Relaxed crystal structures

VP2O7 (C2/c), relaxed in r2SCAN+U:
{"group": "C2/c", "cell": {"a": 15.099, "b": 4.168, "c": 9.561, "beta": 126.42}, "sites": [["V", "4e", 0, 0.2549, 0.25], ["P", "8f", 0.1707, 0.0047, 0.1514], ["O", "4e", 0, 0.6366, 0.25], ["O", "8f", 0.0884, 0.1685, 0.1635], ["O", "8f", 0.1339, 0.1552, 0.4857], ["O", "8f", 0.2362, 0.2463, 0.8073]]}
